Relaxed structures: F-43m AlP(110) on F-43m CdTe(110)

3 cells of AlP(110) on 2 of CdTe(110), with [1-1-2] along [001]; the film is strained by −2.5% and −2.5% in the plane and +1.7% along its normal. The learned potential PET-MAD placed the film on the substrate, for up to three pairs of terminations. DFT then relaxed up to 6 Å on each side of the interface, with the rest of the substrate held and the rest of the film rigid, and the same atoms of each slab alone.

The strained slab of F-43m AlP(110) alone (30 Al and 30 P atoms), relaxed in r2SCAN+rVV10:
60
Lattice="0 6.5269 0 -9.2304 0 0 0 0 32" pbc="T T F"
P -5.802 2.126 6.947
P -2.725 4.303 6.946
P -8.879 6.478 6.946
Al -6.684 0.11 7.573
Al -3.607 2.286 7.573
Al -0.53 4.462 7.573
Al -0.293 0.863 9.027
Al -6.446 3.038 9.028
Al -3.37 5.214 9.028
P -2.627 0.899 9.148
P -8.78 3.075 9.148
P -5.703 5.251 9.148
P -5.722 2.014 11.061
Al -3.386 1.974 11.111
Al -0.309 4.149 11.111
P -2.645 4.189 11.062
Al -6.463 6.325 11.111
P -8.799 6.365 11.061
P -2.628 0.902 13.053
Al -0.301 0.874 13.054
Al -6.455 3.049 13.054
P -8.782 3.077 13.053
Al -3.378 5.225 13.054
P -5.705 5.253 13.053
P -5.705 1.99 15.017
Al -3.378 1.962 15.018
Al -0.301 4.137 15.018
P -2.628 4.165 15.017
P -8.782 6.341 15.017
Al -6.455 6.313 15.018
P -2.628 0.902 16.98
Al -0.301 0.874 16.981
Al -6.455 3.049 16.981
P -8.782 3.077 16.98
Al -3.378 5.225 16.981
P -5.705 5.253 16.98
P -5.705 1.99 18.944
Al -3.378 1.962 18.945
Al -0.301 4.137 18.945
P -2.628 4.165 18.944
P -8.782 6.341 18.944
Al -6.455 6.313 18.945
P -2.644 0.923 20.926
Al -0.311 0.889 20.879
P -8.797 3.099 20.926
Al -6.465 3.065 20.879
Al -3.388 5.24 20.879
P -5.72 5.274 20.926
P -5.706 1.989 22.837
P -2.629 4.164 22.837
P -8.783 6.34 22.837
Al -3.373 1.956 22.954
Al -0.297 4.131 22.954
Al -6.45 6.307 22.954
Al -0.541 1.207 24.397
Al -6.694 3.382 24.397
Al -3.617 5.558 24.397
P -2.727 1.036 25.029
P -8.88 3.211 25.029
P -5.804 5.387 25.029
